Relaxed structures: bilayer NiPS3

The layers stand free in vacuum.

One layer alone (2 Ni, 2 P and 6 S atoms), relaxed in r2SCAN+rVV10:
10
Lattice="5.8115 -0.0005 0 -2.9048 5.0335 0 0 0 25.92" pbc="T T F"
S 2.959 1.681 14.611
S -0.023 3.403 14.611
S 2.884 4.993 14.609
P 0.971 1.681 15.066
Ni 3.876 0.003 16.145
Ni -1.935 3.358 16.145
P 0.971 1.681 17.223
S 4.795 1.68 17.679
S 1.965 3.402 17.68
S -0.941 4.993 17.679
